Relaxed structures: Fm-3m Co2MnAl(111) on P63/mmc Ta3AlC2(0001)

4 cells of Co2MnAl(111) on 7 of Ta3AlC2(0001), with [1-10] along [5-4-10]; the film is strained by +2.1% and +2.1% in the plane and −2.3% along its normal. The learned potential PET-MAD placed the film on the substrate, for up to three pairs of terminations. DFT then relaxed up to 6 Å on each side of the interface, with the rest of the substrate held and the rest of the film rigid, and the same atoms of each slab alone.

The interface (30 Al, 28 C, 32 Co, 16 Mn and 42 Ta atoms), relaxed in r2SCAN+rVV10:
148
Lattice="-1.5407 8.0054 0 -6.1626 -5.337 0 0 0 44.8" pbc="T T F"
Al -4.622 -2.675 7.022
Al -6.162 -0.006 7.022
Al -3.081 -0.006 7.022
Al -4.622 2.662 7.022
Al -1.54 2.662 7.022
Al -3.081 5.331 7.022
Al -1.54 7.999 7.022
Ta -6.166 -3.557 9.218
Ta -4.625 -0.888 9.218
Ta -1.544 -0.888 9.218
Ta -6.166 1.78 9.218
Ta -3.085 1.78 9.218
Ta -4.625 4.449 9.218
Ta -1.544 4.449 9.218
C -6.164 -1.779 10.462
C -3.083 -1.779 10.462
C -4.624 0.889 10.462
C -1.542 0.889 10.462
C -6.164 3.558 10.462
C -3.083 3.558 10.462
C -1.542 6.226 10.462
Ta -4.622 -2.668 11.773
Ta -6.163 0 11.773
Ta -3.081 0 11.773
Ta 0 0 11.773
Ta -4.622 2.669 11.773
Ta -1.541 2.668 11.773
Ta -3.081 5.337 11.773
C -6.163 -3.558 13.08
C -4.622 -0.889 13.08
C -1.541 -0.889 13.08
C -6.163 1.779 13.08
C -3.081 1.779 13.08
C -4.622 4.448 13.08
C -1.541 4.447 13.08
Ta -6.163 -1.779 14.348
Ta -3.081 -1.779 14.348
Ta -4.622 0.89 14.348
Ta -1.541 0.889 14.348
Ta -6.163 3.558 14.348
Ta -3.081 3.558 14.348
Ta -1.541 6.227 14.348
Al -4.622 -2.668 16.562
Al -6.163 0 16.562
Al -3.081 0 16.562
Al 0 0 16.562
Al -4.622 2.669 16.562
Al -1.541 2.668 16.562
Al -3.081 5.337 16.562
Ta -6.163 -1.779 18.775
Ta -3.081 -1.779 18.775
Ta -4.622 0.89 18.775
Ta -1.541 0.889 18.775
Ta -6.163 3.558 18.775
Ta -3.081 3.558 18.775
Ta -1.541 6.227 18.775
C -6.158 -3.55 20.032
C -4.615 -0.891 20.03
C -1.544 -0.894 20.03
C -6.16 1.781 20.026
C -3.077 1.771 20.034
C -1.548 4.447 20.032
C -4.623 4.455 20.029
Ta -6.159 -0.013 21.316
Ta -0.012 0.002 21.315
Ta -4.612 2.678 21.318
Ta -1.541 2.669 21.333
Ta -4.62 -2.661 21.382
Ta -3.075 -0.008 21.382
Ta -3.091 5.334 21.39
C -4.593 0.892 22.644
C -6.178 3.577 22.644
C -1.549 6.197 22.648
C -6.128 -1.786 22.651
C -3.08 -1.777 22.718
C -1.559 0.86 22.654
C -3.094 3.587 22.652
Ta -6.16 1.776 23.728
Ta -6.226 -3.604 23.909
Ta -3.082 1.857 23.91
Ta -1.472 4.402 23.914
Ta -1.506 -0.944 23.985
Ta -4.593 -0.84 23.98
Ta -4.68 4.446 23.982
Mn -5.41 -2.26 25.984
Mn -2.362 0.469 25.982
Mn -3.046 4.476 25.984
Mn -6.18 1.791 26.112
Co -6.19 -4.464 26.412
Co -3.091 -1.778 26.389
Co -6.913 -0.433 26.418
Co -3.876 2.252 26.411
Al -4.622 -0.011 27.417
Al -1.552 2.674 27.399
Al -5.393 4.027 27.415
Al -2.343 6.678 27.418
Co -5.403 -2.224 28.263
Co -2.326 0.451 28.261
Co -6.175 1.783 28.335
Co -3.087 4.452 28.263
Mn -6.176 -4.438 29.043
Mn -3.092 -1.77 29.037
Mn -6.939 -0.439 29.042
Mn -3.86 2.237 29.042
Co -1.548 2.685 29.844
Co -5.398 4.015 29.85
Co -4.631 0.016 29.851
Co -2.317 6.685 29.85
Al -5.399 -2.211 30.688
Al -2.319 0.458 30.687
Al -6.17 1.793 30.716
Al -3.088 4.462 30.689
Co -6.17 -4.436 31.499
Co -3.089 -1.768 31.499
Co -6.941 -0.433 31.499
Co -3.859 2.235 31.499
Mn -4.63 0.012 32.295
Mn -1.548 2.68 32.295
Mn -5.4 4.014 32.295
Mn -2.318 6.683 32.295
Co -5.4 -2.212 33.091
Co -2.318 0.456 33.091
Co -6.17 1.791 33.091
Co -3.089 4.459 33.091
Al -6.17 -4.436 33.887
Al -3.089 -1.768 33.887
Al -6.941 -0.433 33.887
Al -3.859 2.235 33.887
Co -4.63 0.012 34.683
Co -1.548 2.68 34.683
Co -5.4 4.014 34.683
Co -2.318 6.683 34.683
Mn -5.4 -2.212 35.479
Mn -2.318 0.456 35.479
Mn -6.17 1.791 35.479
Mn -3.089 4.459 35.479
Co -6.17 -4.436 36.275
Co -3.089 -1.768 36.275
Co -6.941 -0.433 36.275
Co -3.859 2.235 36.275
Al -4.63 0.012 37.071
Al -1.548 2.68 37.071
Al -5.4 4.014 37.071
Al -2.318 6.683 37.071
Co -5.4 -2.212 37.867
Co -2.318 0.456 37.867
Co -6.17 1.791 37.867
Co -3.089 4.459 37.867

The strained slab of Fm-3m Co2MnAl(111) alone (16 Al, 32 Co and 16 Mn atoms), relaxed in r2SCAN+rVV10:
64
Lattice="-1.5407 8.0054 0 -6.1626 -5.337 0 0 0 25.6" pbc="T T F"
Mn -5.399 -2.222 6.693
Mn -2.317 0.446 6.693
Mn -6.169 1.781 6.693
Mn -3.088 4.449 6.693
Co -6.169 -4.447 7.555
Co -3.088 -1.778 7.555
Co -6.94 -0.444 7.555
Co -3.858 2.224 7.555
Al -4.628 0.004 8.368
Al -1.546 2.673 8.368
Al -5.398 4.007 8.368
Al -2.317 6.675 8.368
Co -5.398 -2.219 9.111
Co -2.316 0.45 9.111
Co -6.168 1.784 9.111
Co -3.087 4.452 9.111
Mn -6.168 -4.443 9.97
Mn -3.087 -1.775 9.97
Mn -6.939 -0.441 9.97
Mn -3.857 2.228 9.97
Co -4.627 0.007 10.762
Co -1.545 2.675 10.762
Co -5.397 4.01 10.762
Co -2.316 6.678 10.762
Al -5.397 -2.218 11.571
Al -2.316 0.451 11.571
Al -6.168 1.785 11.571
Al -3.086 4.453 11.571
Co -6.168 -4.442 12.402
Co -3.087 -1.774 12.402
Co -6.938 -0.439 12.402
Co -3.857 2.229 12.402
Mn -4.627 0.005 13.198
Mn -1.546 2.674 13.198
Mn -5.397 4.008 13.198
Mn -2.316 6.677 13.198
Co -5.397 -2.218 13.994
Co -2.316 0.45 13.994
Co -6.168 1.785 13.994
Co -3.087 4.453 13.994
Al -6.168 -4.442 14.79
Al -3.087 -1.774 14.79
Al -6.938 -0.439 14.79
Al -3.857 2.229 14.79
Co -4.627 0.005 15.586
Co -1.546 2.674 15.586
Co -5.397 4.008 15.586
Co -2.316 6.677 15.586
Mn -5.397 -2.218 16.382
Mn -2.316 0.45 16.382
Mn -6.168 1.785 16.382
Mn -3.087 4.453 16.382
Co -6.168 -4.442 17.178
Co -3.087 -1.774 17.178
Co -6.938 -0.439 17.178
Co -3.857 2.229 17.178
Al -4.627 0.005 17.974
Al -1.546 2.674 17.974
Al -5.397 4.008 17.974
Al -2.316 6.677 17.974
Co -5.397 -2.218 18.77
Co -2.316 0.45 18.77
Co -6.168 1.785 18.77
Co -3.087 4.453 18.77

The interface (30 Al, 28 C, 32 Co, 16 Mn and 42 Ta atoms), relaxed in r2SCAN+rVV10:
148
Lattice="-1.5407 8.0054 0 -6.1626 -5.337 0 0 0 43.2" pbc="T T F"
Ta -6.159 -1.774 6.511
Ta -3.078 -1.774 6.511
Ta -4.618 0.895 6.511
Ta -1.537 0.895 6.511
Ta -6.159 3.563 6.511
Ta -3.077 3.563 6.511
Ta -1.537 6.232 6.511
C -6.158 -3.554 7.751
C -4.617 -0.886 7.751
C -1.536 -0.886 7.751
C -6.158 1.783 7.751
C -3.076 1.783 7.751
C -4.617 4.451 7.751
C -1.536 4.451 7.751
Ta -4.616 -2.665 9.056
Ta -6.157 0.003 9.056
Ta -3.075 0.003 9.056
Ta -7.697 2.672 9.056
Ta -4.616 2.672 9.056
Ta -1.535 2.672 9.056
Ta -3.075 5.34 9.056
C -6.16 -1.779 10.379
C -3.078 -1.779 10.379
C -4.619 0.89 10.379
C -1.538 0.89 10.379
C -6.16 3.558 10.379
C -3.078 3.558 10.379
C -1.538 6.226 10.379
Ta -6.163 -3.558 11.639
Ta -4.622 -0.889 11.639
Ta -1.541 -0.889 11.639
Ta -6.163 1.779 11.639
Ta -3.081 1.779 11.639
Ta -4.622 4.448 11.639
Ta -1.541 4.447 11.639
Al -4.622 -2.668 13.852
Al -6.163 0 13.852
Al -3.081 0 13.852
Al 0 0 13.852
Al -4.622 2.669 13.852
Al -1.541 2.668 13.852
Al -3.081 5.337 13.852
Ta -6.163 -3.558 16.066
Ta -4.622 -0.889 16.066
Ta -1.541 -0.889 16.066
Ta -6.163 1.779 16.066
Ta -3.081 1.779 16.066
Ta -4.622 4.448 16.066
Ta -1.541 4.447 16.066
C -6.163 -1.779 17.333
C -3.081 -1.779 17.333
C -4.622 0.89 17.333
C -1.541 0.889 17.333
C -6.163 3.558 17.333
C -3.081 3.558 17.333
C -1.541 6.227 17.333
Ta -3.093 -0.003 18.632
Ta -7.698 2.663 18.631
Ta -4.625 2.668 18.647
Ta -1.541 2.681 18.631
Ta -3.081 5.34 18.648
Ta -4.624 -2.665 18.65
Ta -6.164 0.001 18.677
C -6.14 -3.555 19.916
C -1.556 -0.91 19.915
C -3.096 1.805 19.917
C -4.624 4.451 19.949
C -4.638 -0.893 19.985
C -6.153 1.772 19.984
C -1.54 4.466 19.983
Ta -1.545 0.893 21.078
Ta -3.098 -1.809 21.215
Ta -6.131 3.567 21.216
Ta -3.107 3.59 21.215
Ta -6.186 -1.823 21.259
Ta -4.577 0.901 21.258
Ta -1.576 6.269 21.258
Al -6.166 0.003 23.236
Al -6.257 -4.056 23.313
Al -1.932 -0.554 23.313
Al -2.601 1.957 23.313
Al -4.606 -1.887 23.721
Al -5.304 2.299 23.716
Al -2.42 4.935 23.718
Co -4.625 4.45 24.282
Co -3.979 0.386 24.49
Co -0.763 3.255 24.498
Co -1.424 7.043 24.487
Mn -5.29 -3.983 25.504
Mn -2.347 -1.433 25.505
Mn -3.154 2.748 25.506
Mn -6.163 0.001 25.593
Co -1.542 0.893 25.837
Co -4.632 -1.779 26.191
Co -5.394 2.218 26.187
Co -2.306 4.894 26.188
Al -3.823 0.448 26.989
Al -0.785 3.083 26.991
Al -4.623 4.447 27.017
Al -1.564 7.141 26.987
Co -5.385 -3.997 27.846
Co -2.313 -1.344 27.849
Co -3.093 2.674 27.848
Co -6.164 0 27.889
Mn -4.625 -1.783 28.642
Mn -1.544 0.883 28.581
Mn -5.398 2.218 28.643
Mn -2.316 4.886 28.642
Co -3.85 0.431 29.433
Co -0.78 3.095 29.433
Co -1.55 7.107 29.434
Co -4.629 4.436 29.45
Al -5.397 -4.012 30.275
Al -2.316 -1.343 30.275
Al -6.168 -0.009 30.275
Al -3.086 2.659 30.275
Co -4.627 -1.788 31.071
Co -1.546 0.88 31.071
Co -5.397 2.215 31.071
Co -2.316 4.883 31.071
Mn -3.857 0.436 31.867
Mn -0.775 3.104 31.867
Mn -4.627 4.438 31.867
Mn -1.546 7.107 31.867
Co -5.397 -4.012 32.663
Co -2.316 -1.343 32.663
Co -6.168 -0.009 32.663
Co -3.086 2.659 32.663
Al -4.627 -1.788 33.459
Al -1.546 0.88 33.459
Al -5.397 2.215 33.459
Al -2.316 4.883 33.459
Co -3.857 0.436 34.255
Co -0.775 3.104 34.255
Co -4.627 4.438 34.255
Co -1.546 7.107 34.255
Mn -5.397 -4.012 35.051
Mn -2.316 -1.343 35.051
Mn -6.168 -0.009 35.051
Mn -3.086 2.659 35.051
Co -4.627 -1.788 35.847
Co -1.546 0.88 35.847
Co -5.397 2.215 35.847
Co -2.316 4.883 35.847
Al -3.857 0.436 36.643
Al -0.775 3.104 36.643
Al -4.627 4.438 36.643
Al -1.546 7.107 36.643

The strained slab of Fm-3m Co2MnAl(111) alone (16 Al, 32 Co and 16 Mn atoms), relaxed in r2SCAN+rVV10:
64
Lattice="-1.5407 8.0054 0 -6.1626 -5.337 0 0 0 25.6" pbc="T T F"
Co -5.384 -0.431 6.847
Co -2.303 2.238 6.847
Co -6.154 3.572 6.847
Co -3.073 6.24 6.847
Mn -3.842 -2.206 7.595
Mn -0.761 0.463 7.595
Mn -4.612 1.797 7.595
Mn -1.531 4.465 7.595
Co -6.153 -2.651 8.139
Co -3.072 0.017 8.139
Co -6.923 1.352 8.139
Co -3.842 4.02 8.139
Al -5.384 -0.43 9.193
Al -2.302 2.239 9.193
Al -6.154 3.573 9.193
Al -3.073 6.241 9.193
Co -3.843 -2.207 9.977
Co -0.761 0.461 9.977
Co -4.613 1.795 9.977
Co -1.532 4.464 9.977
Mn -6.154 -2.655 10.736
Mn -3.073 0.014 10.736
Mn -6.925 1.348 10.736
Mn -3.844 4.016 10.736
Co -5.386 -0.437 11.579
Co -2.305 2.232 11.579
Co -6.157 3.566 11.579
Co -3.075 6.235 11.579
Al -3.845 -2.213 12.402
Al -0.763 0.456 12.402
Al -4.615 1.79 12.402
Al -1.534 4.458 12.402
Co -6.156 -2.658 13.198
Co -3.074 0.011 13.198
Co -6.926 1.345 13.198
Co -3.845 4.013 13.198
Mn -5.385 -0.434 13.994
Mn -2.304 2.235 13.994
Mn -6.156 3.569 13.994
Mn -3.074 6.237 13.994
Co -3.845 -2.213 14.79
Co -0.763 0.456 14.79
Co -4.615 1.79 14.79
Co -1.534 4.458 14.79
Al -6.156 -2.658 15.586
Al -3.074 0.011 15.586
Al -6.926 1.345 15.586
Al -3.845 4.013 15.586
Co -5.385 -0.434 16.382
Co -2.304 2.235 16.382
Co -6.156 3.569 16.382
Co -3.074 6.237 16.382
Mn -3.845 -2.213 17.178
Mn -0.763 0.456 17.178
Mn -4.615 1.79 17.178
Mn -1.534 4.458 17.178
Co -6.156 -2.658 17.974
Co -3.074 0.011 17.974
Co -6.926 1.345 17.974
Co -3.845 4.013 17.974
Al -5.385 -0.434 18.77
Al -2.304 2.235 18.77
Al -6.156 3.569 18.77
Al -3.074 6.237 18.77
